Relaxed structures: I-42d AgAlTe2(110) on P63/mmc SrAgP(10-14)

3 cells of AgAlTe2(110) on 2 of SrAgP(10-14), with [1-10] along [1-210]; the film is strained by −1.9% and −4.0% in the plane and +3.2% along its normal. The learned potential PET-MAD placed the film on the substrate, for up to three pairs of terminations. DFT then relaxed up to 6 Å on each side of the interface, with the rest of the substrate held and the rest of the film rigid, and the same atoms of each slab alone.

The interface (79 Ag, 27 Al, 52 P, 52 Sr and 54 Te atoms), relaxed in r2SCAN+rVV10:
264
Lattice="-8.7879 0 0 -4.394 -17.3138 0 0 0 57.6" pbc="T T F"
Ag -10.983 -11.518 6.682
Ag -6.589 -11.518 6.682
P -8.788 -11.258 7.533
P -4.394 -11.258 7.533
Sr -8.793 -14.218 8.088
Sr -4.399 -14.218 8.088
Sr -8.791 -5.733 8.144
Sr -4.397 -5.733 8.144
Ag -8.786 -8.874 8.266
Ag -4.392 -8.874 8.266
P -8.786 -0.12 8.735
P -4.392 -0.12 8.735
Ag -10.982 -16.307 9.019
Ag -6.588 -16.307 9.019
P -6.59 -7.608 9.017
P -2.196 -7.608 9.017
Sr -10.986 -10.849 9.72
Sr -6.591 -10.849 9.72
Sr -6.59 -2.024 9.662
Sr -2.196 -2.024 9.662
Ag -6.591 -5.36 10.316
Ag -2.197 -5.36 10.316
P -10.984 -14.037 10.367
P -6.59 -14.037 10.367
P -8.789 -4.258 10.892
P -4.395 -4.258 10.892
Ag -8.786 -12.889 10.961
Ag -4.392 -12.889 10.961
Sr -8.789 -16.123 11.52
Sr -4.395 -16.123 11.52
Sr -8.79 -7.544 11.504
Sr -4.396 -7.544 11.504
Ag -8.786 -2.013 12.096
Ag -4.392 -2.013 12.096
P -8.788 -10.676 12.18
P -4.394 -10.676 12.18
Ag -10.985 -9.581 12.73
Ag -6.591 -9.581 12.73
P -6.591 -0.924 12.73
P -2.197 -0.924 12.73
Sr -10.985 -12.794 13.335
Sr -6.591 -12.794 13.335
Sr -6.591 -4.138 13.335
Sr -2.197 -4.138 13.335
Ag -10.985 -16.008 13.939
Ag -6.591 -16.008 13.939
P -6.591 -7.351 13.939
P -2.197 -7.351 13.939
P -8.788 -14.893 14.544
P -4.394 -14.893 14.544
Ag -8.788 -6.236 14.544
Ag -4.394 -6.236 14.544
Sr -8.788 -9.449 15.148
Sr -4.394 -9.449 15.148
Sr -8.788 -0.792 15.148
Sr -4.394 -0.792 15.148
Ag -8.788 -12.662 15.753
Ag -4.394 -12.662 15.753
P -8.788 -4.006 15.753
P -4.394 -4.006 15.753
P -10.985 -11.547 16.357
P -6.591 -11.547 16.357
Ag -6.591 -2.89 16.357
Ag -2.197 -2.89 16.357
Sr -10.985 -14.761 16.962
Sr -6.591 -14.761 16.962
Sr -6.591 -6.104 16.962
Sr -2.197 -6.104 16.962
Ag -10.985 -9.317 17.566
Ag -6.591 -9.317 17.566
P -6.591 -0.66 17.566
P -2.197 -0.66 17.566
Ag -8.788 -16.859 18.171
Ag -4.394 -16.859 18.171
P -8.788 -8.202 18.171
P -4.394 -8.202 18.171
Sr -8.788 -11.415 18.775
Sr -4.394 -11.415 18.775
Sr -8.788 -2.758 18.775
Sr -4.394 -2.758 18.775
P -8.788 -14.629 19.38
P -4.394 -14.629 19.38
Ag -8.788 -5.972 19.38
Ag -4.394 -5.972 19.38
Ag -10.985 -13.513 19.984
Ag -6.591 -13.513 19.984
P -6.591 -4.857 19.984
P -2.197 -4.857 19.984
Sr -10.985 -16.727 20.589
Sr -6.591 -16.727 20.589
Sr -6.591 -8.07 20.589
Sr -2.197 -8.07 20.589
P -10.985 -11.283 21.193
P -6.591 -11.283 21.193
Ag -6.591 -2.626 21.193
Ag -2.197 -2.626 21.193
Ag -8.788 -10.168 21.798
Ag -4.394 -10.168 21.798
P -8.788 -1.511 21.798
P -4.394 -1.511 21.798
Sr -8.788 -13.382 22.402
Sr -4.394 -13.382 22.402
Sr -8.788 -4.725 22.402
Sr -4.394 -4.725 22.402
Ag -8.788 -16.595 23.007
Ag -4.394 -16.595 23.007
P -8.788 -7.938 23.007
P -4.394 -7.938 23.007
P -10.985 -15.48 23.611
P -6.591 -15.48 23.611
Ag -6.591 -6.823 23.611
Ag -2.197 -6.823 23.611
Sr -10.985 -10.036 24.216
Sr -6.591 -10.036 24.216
Sr -6.591 -1.379 24.216
Sr -2.197 -1.379 24.216
Ag -10.985 -13.249 24.82
Ag -6.591 -13.249 24.82
P -6.591 -4.593 24.82
P -2.197 -4.593 24.82
P -8.788 -12.111 25.284
P -4.395 -12.102 25.334
Ag -8.81 -3.491 25.504
Ag -4.375 -3.501 25.49
Sr -8.812 -15.41 26.039
Sr -4.384 -15.41 26.042
Sr -8.785 -6.684 26.028
Sr -4.377 -6.688 25.99
Ag -8.788 -9.909 26.525
Ag -4.389 -9.863 26.583
P -4.384 -1.255 26.649
P -8.809 -1.291 26.77
P -10.977 -8.733 27.107
P -6.585 -8.742 27.114
Ag -2.222 -0.176 27.414
Ag -6.572 -0.194 27.46
Sr -11.005 -11.953 27.748
Sr -6.585 -11.958 27.733
Sr -6.567 -3.417 27.905
Sr -2.238 -3.333 28.105
P -10.996 -15.1 28.243
P -6.612 -15.128 28.217
Ag -6.583 -6.556 28.507
Ag -2.133 -6.521 28.496
P -4.389 -5.415 28.721
Ag -8.788 -13.903 28.892
Ag -4.413 -13.913 28.931
P -8.73 -5.522 29.28
Sr -8.775 -8.759 29.382
Sr -4.366 -8.565 29.559
P -8.811 -11.588 29.758
Sr -4.413 -16.718 30.015
P -4.381 -11.58 29.978
Sr -8.805 -16.496 30.283
Te -6.54 -1.632 30.532
Ag -6.671 -10.901 30.819
Ag -10.905 -10.882 30.925
Ag -3.378 -5.32 30.965
Al -8.761 -6.35 31.497
Ag -8.653 -13.02 31.814
Te -2.078 -7.929 31.801
Te -2.533 -2.682 31.792
Al -4.501 -12.887 31.882
Te -6.391 -14.672 31.998
Te -11.118 -14.471 32.049
Te -6.634 -8.128 31.956
Al -5.083 -2.159 32.692
Ag -7.953 -2.409 32.852
Te -8.586 -5.144 33.849
Te -8.817 -17.154 33.886
Ag -10.868 -9.709 33.932
Te -4.405 -11.239 33.984
Al -6.562 -9.739 34.081
Te -4.109 -5.732 34.136
Al -2.141 -4.005 34.076
Te -8.646 -11.352 34.158
Ag -6.052 -3.872 34.233
Al -10.969 -15.757 34.285
Te -8.642 -0.068 34.257
Ag -6.456 -15.742 34.513
Te -6.482 -8.392 36.343
Ag -8.733 -6.766 36.251
Te -10.878 -14.222 36.401
Al -8.768 -12.678 36.433
Ag -4.317 -12.587 36.362
Te -2.117 -2.725 36.36
Ag -4.29 -1.025 36.388
Te -2.17 -8.438 36.521
Al -4.305 -6.937 36.457
Al -8.766 -1.27 36.546
Te -6.6 -14.123 36.643
Te -6.563 -2.624 36.662
Te -4.402 -17.093 38.681
Te -8.796 -11.322 38.681
Te -4.402 -5.55 38.681
Ag -10.89 -15.592 38.799
Al -6.512 -15.601 38.779
Al -10.906 -9.829 38.779
Ag -6.496 -9.821 38.799
Al -6.512 -4.058 38.779
Ag -2.102 -4.05 38.799
Te -8.607 -17.123 38.876
Te -4.213 -11.352 38.876
Te -8.607 -5.58 38.876
Te -6.408 -14.237 41.004
Te -10.802 -8.466 41.004
Te -6.408 -2.695 41.004
Ag -8.69 -12.708 41.08
Al -4.312 -12.715 41.101
Al -8.706 -6.944 41.101
Ag -4.296 -6.936 41.08
Ag -8.69 -1.165 41.08
Al -4.312 -1.173 41.101
Te -10.99 -14.207 41.198
Te -6.596 -8.436 41.198
Te -2.203 -2.664 41.198
Te -8.796 -17.093 43.307
Te -4.402 -11.322 43.307
Te -8.796 -5.55 43.307
Al -10.906 -15.601 43.405
Ag -6.496 -15.592 43.426
Ag -10.89 -9.821 43.426
Al -6.512 -9.829 43.405
Al -2.118 -4.058 43.405
Ag -6.496 -4.05 43.426
Te -13.001 -17.123 43.502
Te -8.607 -11.352 43.502
Te -4.213 -5.58 43.502
Te -10.802 -14.237 45.631
Te -6.408 -8.466 45.631
Te -2.014 -2.695 45.631
Al -8.706 -12.715 45.727
Ag -4.296 -12.708 45.706
Ag -8.69 -6.936 45.706
Al -4.312 -6.944 45.727
Al -8.706 -1.173 45.727
Ag -4.296 -1.165 45.706
Te -6.596 -14.207 45.825
Te -2.203 -8.436 45.825
Te -6.596 -2.664 45.825
Te -4.349 -16.987 47.837
Te -8.743 -11.216 47.837
Te -4.349 -5.445 47.837
Al -6.577 -15.651 48.027
Al -10.971 -9.88 48.027
Al -6.577 -4.109 48.027
Te -8.783 -17.039 48.075
Te -4.389 -11.268 48.075
Te -8.783 -5.496 48.075
Ag -11.009 -15.168 48.345
Ag -6.615 -9.397 48.345
Ag -2.221 -3.626 48.345
Ag -8.875 -13.257 49.627
Ag -4.481 -7.486 49.627
Ag -8.875 -1.714 49.627
Al -4.141 -13.301 49.66
Al -8.535 -7.53 49.66
Al -4.141 -1.759 49.66
Te -6.395 -14.4 50.296
Te -10.789 -8.628 50.296
Te -6.395 -2.857 50.296
Te -11.012 -14.248 50.956
Te -6.618 -8.476 50.956
Te -2.224 -2.705 50.956

The strained slab of I-42d AgAlTe2(110) alone (27 Ag, 27 Al and 54 Te atoms), relaxed in r2SCAN+rVV10:
108
Lattice="-8.7879 0 0 -4.394 -17.3138 0 0 0 33.6" pbc="T T F"
Te -6.408 -14.243 6.926
Te -10.803 -8.471 6.926
Te -6.408 -2.7 6.925
Te -10.992 -14.425 7.601
Te -6.599 -8.654 7.6
Te -2.204 -2.883 7.601
Al -4.474 -13.339 8.23
Al -8.868 -7.568 8.231
Al -4.474 -1.797 8.231
Ag -8.526 -13.295 8.298
Ag -4.133 -7.524 8.298
Ag -8.526 -1.753 8.298
Ag -6.419 -15.216 9.504
Ag -10.813 -9.445 9.504
Ag -6.419 -3.674 9.503
Te -8.614 -17.078 9.823
Te -4.221 -11.306 9.823
Te -8.614 -5.535 9.823
Al -10.831 -15.689 9.867
Al -6.437 -9.917 9.867
Al -2.043 -4.146 9.867
Te -13.074 -17.019 10.066
Te -8.68 -11.247 10.066
Te -4.286 -5.476 10.066
Te -10.807 -14.266 12.083
Te -6.414 -8.494 12.083
Te -2.02 -2.723 12.083
Te -6.615 -14.243 12.227
Al -8.729 -12.721 12.219
Ag -4.311 -12.734 12.208
Te -2.221 -8.472 12.226
Ag -8.706 -6.963 12.208
Al -4.335 -6.949 12.219
Te -6.615 -2.701 12.226
Al -8.729 -1.178 12.219
Ag -4.312 -1.191 12.208
Te -4.401 -17.082 14.402
Te -8.794 -11.311 14.402
Te -4.401 -5.539 14.402
Ag -10.889 -15.581 14.52
Al -6.51 -15.59 14.499
Al -10.904 -9.818 14.499
Ag -6.495 -9.81 14.52
Al -6.51 -4.047 14.499
Ag -2.101 -4.039 14.52
Te -8.606 -17.112 14.597
Te -4.212 -11.341 14.597
Te -8.606 -5.57 14.597
Te -6.407 -14.226 16.725
Te -10.801 -8.455 16.725
Te -6.407 -2.684 16.725
Ag -8.689 -12.697 16.801
Al -4.311 -12.704 16.822
Al -8.705 -6.933 16.822
Ag -4.295 -6.925 16.801
Ag -8.689 -1.154 16.801
Al -4.311 -1.162 16.822
Te -10.989 -14.196 16.919
Te -6.595 -8.425 16.919
Te -2.201 -2.653 16.919
Te -8.794 -17.082 19.028
Te -4.401 -11.311 19.028
Te -8.794 -5.539 19.028
Al -10.904 -15.59 19.126
Ag -6.495 -15.581 19.147
Ag -10.889 -9.81 19.147
Al -6.511 -9.818 19.126
Ag -6.495 -4.039 19.147
Al -2.116 -4.047 19.126
Te -13 -17.112 19.223
Te -8.606 -11.341 19.223
Te -4.212 -5.57 19.223
Te -10.801 -14.226 21.352
Al -8.705 -12.704 21.448
Ag -4.295 -12.697 21.427
Te -6.407 -8.455 21.352
Ag -8.689 -6.925 21.427
Al -4.311 -6.933 21.448
Te -2.013 -2.684 21.352
Al -8.705 -1.162 21.448
Ag -4.295 -1.154 21.427
Te -6.595 -14.196 21.546
Te -2.201 -8.425 21.546
Te -6.595 -2.653 21.546
Te -4.347 -16.977 23.558
Te -8.741 -11.205 23.558
Te -4.347 -5.434 23.558
Al -6.575 -15.64 23.747
Al -10.969 -9.869 23.747
Al -6.575 -4.098 23.747
Te -8.781 -17.028 23.796
Te -4.388 -11.257 23.796
Te -8.781 -5.486 23.796
Ag -11.008 -15.158 24.066
Ag -6.614 -9.386 24.066
Ag -2.22 -3.615 24.066
Ag -8.874 -13.246 25.348
Ag -4.48 -7.475 25.348
Ag -8.874 -1.704 25.348
Al -4.14 -13.29 25.381
Al -8.534 -7.519 25.381
Al -4.14 -1.748 25.381
Te -6.393 -14.389 26.017
Te -10.787 -8.618 26.017
Te -6.393 -2.846 26.017
Te -11.011 -14.237 26.677
Te -6.617 -8.466 26.677
Te -2.223 -2.694 26.677
